Relaxed structures from a DFT study of 4H-SiC (P63mc) with Ge on 1.56% of the Si sites (7.6×10²⁰ cm⁻³); periodic array of neutral dopants, site beside 4 C (hexagonal), at the undoped r2SCAN lattice

They can include metastable forms, forms that only their symmetry keeps from distorting, and reference structures, such as a clean host or a free molecule. Many lattices were held, and may come from another functional.

A doped cell (64 C, 1 Ge and 63 Si atoms), relaxed in r2SCAN on the undoped crystal's lattice:
128
Lattice="0 0 10.0772 12.3113 0 0 -6.1556 10.6619 0" pbc="T T T"
Si 3.08 0.001 -0.001
Si 6.153 0.001 -0.001
Si -1.539 2.666 0.001
Si 1.541 2.667 -0.001
Si 7.693 2.667 -0.001
Si -3.078 5.331 0
Si 0 5.331 0
Si 3.077 5.328 -0.001
Si 6.156 5.328 -0.001
Si -4.617 7.996 0.001
Si -1.539 7.997 0
Si 1.539 7.996 0.001
C 0.058 0.033 1.865
C 3.086 0.001 1.887
C 6.148 0.001 1.887
C 9.176 0.033 1.865
C -1.539 2.665 1.89
C 1.544 2.672 1.887
C 4.617 2.665 1.886
C 7.69 2.672 1.887
C -3.078 5.331 1.889
C 0 5.331 1.889
C 3.075 5.323 1.887
C 6.159 5.323 1.887
C 4.617 7.93 1.865
C -4.617 7.997 1.89
C -1.539 7.996 1.889
C 1.54 7.997 1.89
Si 0.01 1.788 2.518
Si 3.08 1.778 2.518
Si 6.154 1.778 2.518
Si 9.223 1.788 2.518
Si -1.539 4.443 2.52
Si 1.539 4.442 2.519
Si 4.617 4.44 2.518
Si 7.694 4.442 2.519
Si -3.078 7.108 2.52
Si 0 7.108 2.52
Si 3.073 7.094 2.518
Si 6.16 7.094 2.518
Si -4.602 9.777 2.518
Si -1.539 9.774 2.519
Si 1.525 9.777 2.518
Ge 4.617 9.773 2.521
C 0 1.776 4.414
C 3.078 1.777 4.413
C 6.155 1.777 4.413
C 9.233 1.776 4.414
C -1.539 4.442 4.415
C 1.538 4.443 4.414
C 4.617 4.442 4.413
C 7.695 4.443 4.414
C -3.078 7.108 4.415
C 0 7.108 4.415
C 3.079 7.108 4.414
C 6.155 7.108 4.414
C -4.617 9.774 4.414
C -1.539 9.773 4.414
C 1.539 9.774 4.414
C 4.617 9.773 4.487
Si 3.079 0 5.038
Si 6.155 0 5.038
Si -1.539 2.665 5.038
Si 1.539 2.666 5.038
Si 4.617 2.665 5.037
Si 7.694 2.666 5.038
Si -3.078 5.331 5.039
Si 0 5.331 5.039
Si 3.077 5.33 5.038
Si 6.156 5.33 5.038
Si -4.617 7.997 5.038
Si -1.539 7.996 5.039
Si 1.539 7.997 5.038
Si 0.006 0.004 5.054
Si 9.227 0.004 5.054
Si 4.617 7.989 5.054
C 0.005 0.003 6.938
C 3.079 0 6.925
C 6.155 0 6.925
C 9.228 0.003 6.938
C -1.539 2.665 6.927
C 1.539 2.667 6.925
C 4.617 2.665 6.926
C 7.694 2.667 6.925
C -3.078 5.331 6.927
C 0 5.331 6.927
C 3.077 5.33 6.925
C 6.156 5.33 6.925
C -4.617 7.997 6.927
C -1.539 7.996 6.927
C 1.539 7.997 6.927
C 4.617 7.991 6.938
Si 1.544 0.892 7.559
Si 4.617 0.889 7.557
Si 7.689 0.892 7.559
Si 10.772 0.89 7.562
Si 0 3.554 7.558
Si 3.078 3.554 7.557
Si 6.156 3.554 7.557
Si 9.233 3.554 7.558
Si -1.539 6.219 7.558
Si 1.539 6.219 7.558
Si 4.617 6.213 7.559
Si 7.694 6.219 7.558
Si -3.078 8.885 7.558
Si 0 8.885 7.558
Si 3.077 8.884 7.562
Si 6.157 8.884 7.562
C 1.546 0.893 9.448
C 7.687 0.893 9.448
C 4.617 6.211 9.448
C 4.617 0.889 9.451
C 10.772 0.889 9.456
C 0 3.554 9.453
C 3.078 3.554 9.451
C 6.155 3.554 9.451
C 9.233 3.554 9.453
C -1.539 6.219 9.453
C 1.539 6.219 9.453
C 7.694 6.219 9.453
C -3.078 8.885 9.453
C 0 8.885 9.453
C 3.078 8.885 9.456
C 6.156 8.885 9.456
Si 0.01 0.006 10.067
Si 9.223 0.006 10.067
Si 4.617 2.665 10.075
Si 4.617 7.985 10.067

A doped cell (64 C, 1 Ge and 63 Si atoms), relaxed in r2SCAN on the undoped crystal's lattice:
128
Lattice="0 0 10.0772 12.3113 0 0 -6.1556 10.6619 0" pbc="T T T"
Ge 0 0 0.008
Si 3.092 0.002 -0.001
Si 6.156 0 0
Si 9.219 0.002 -0.001
Si 1.547 2.677 -0.001
Si 4.618 2.666 -0.001
Si 7.693 2.666 -0.001
Si 10.764 2.677 -0.001
Si -3.078 5.331 0
Si 3.078 5.331 0
Si 6.156 5.33 -0.001
Si 4.611 7.983 -0.001
Si 7.7 7.983 -0.001
C 3.078 0 1.889
C 6.156 0 1.888
C 9.233 0 1.889
C -1.539 2.666 1.889
C 1.539 2.666 1.889
C 4.617 2.666 1.888
C 7.694 2.666 1.888
C -3.078 5.331 1.888
C 0 5.331 1.887
C 3.078 5.331 1.888
C 6.156 5.331 1.888
C -4.616 7.996 1.889
C -1.539 7.996 1.887
C 1.539 7.996 1.887
C 4.616 7.996 1.889
C 0 0 1.966
Si 0 1.784 2.537
Si 3.078 1.777 2.52
Si 6.156 1.777 2.519
Si 9.233 1.777 2.52
Si -1.539 4.444 2.519
Si 1.539 4.444 2.519
Si 4.617 4.443 2.519
Si 7.695 4.443 2.519
Si -3.077 7.107 2.519
Si 0 7.108 2.519
Si 3.077 7.107 2.519
Si 6.156 7.107 2.52
Si -4.61 9.77 2.537
Si -1.538 9.773 2.519
Si 1.538 9.773 2.519
Si 4.61 9.77 2.537
C 0 1.782 4.426
C 3.078 1.777 4.415
C 6.156 1.777 4.414
C 9.234 1.777 4.415
C -1.539 4.444 4.413
C 1.539 4.444 4.413
C 4.617 4.442 4.414
C 7.695 4.442 4.414
C -3.077 7.107 4.413
C 0 7.108 4.414
C 3.077 7.107 4.413
C 6.156 7.108 4.415
C -4.612 9.771 4.426
C -1.538 9.773 4.413
C 1.538 9.773 4.413
C 4.612 9.771 4.426
Si 0 0 5.045
Si 3.082 0 5.04
Si 6.156 -0.001 5.037
Si 9.229 0 5.04
Si -1.541 2.67 5.04
Si 1.541 2.67 5.04
Si 4.617 2.666 5.038
Si 7.694 2.666 5.038
Si -3.077 5.331 5.037
Si 0 5.331 5.037
Si 3.077 5.331 5.037
Si 6.156 5.331 5.038
Si -4.614 7.993 5.04
Si -1.539 7.996 5.037
Si 1.539 7.996 5.037
Si 4.614 7.993 5.04
C 0 0 6.939
C 3.083 0 6.924
C 6.156 0 6.925
C 9.228 0 6.924
C -1.541 2.67 6.924
C 1.541 2.67 6.924
C 4.617 2.666 6.927
C 7.694 2.666 6.927
C -3.078 5.331 6.925
C 0 5.332 6.926
C 3.078 5.331 6.925
C 6.156 5.33 6.927
C -4.614 7.992 6.924
C -1.538 7.996 6.926
C 1.538 7.996 6.926
C 4.614 7.992 6.924
Si 1.549 0.894 7.549
Si 10.762 0.894 7.549
Si 6.156 8.873 7.549
Si 4.619 0.889 7.558
Si 7.692 0.889 7.558
Si 0 3.554 7.557
Si 3.079 3.556 7.558
Si 6.156 3.554 7.559
Si 9.232 3.556 7.558
Si -1.539 6.219 7.557
Si 1.539 6.219 7.557
Si 4.616 6.217 7.558
Si 7.696 6.217 7.558
Si -3.078 8.885 7.557
Si 0 8.885 7.557
Si 3.078 8.885 7.557
C 1.595 0.921 9.432
C 10.716 0.921 9.432
C 6.156 8.82 9.432
C 4.625 0.889 9.453
C 7.687 0.889 9.453
C 0 3.554 9.452
C 3.082 3.56 9.453
C 6.156 3.554 9.453
C 9.229 3.56 9.453
C -1.539 6.219 9.452
C 1.539 6.219 9.452
C 4.613 6.212 9.453
C 7.698 6.212 9.453
C -3.078 8.885 9.452
C 0 8.886 9.452
C 3.078 8.885 9.452
Si 0 5.332 10.076
Si -1.538 7.996 10.076
Si 1.538 7.996 10.076
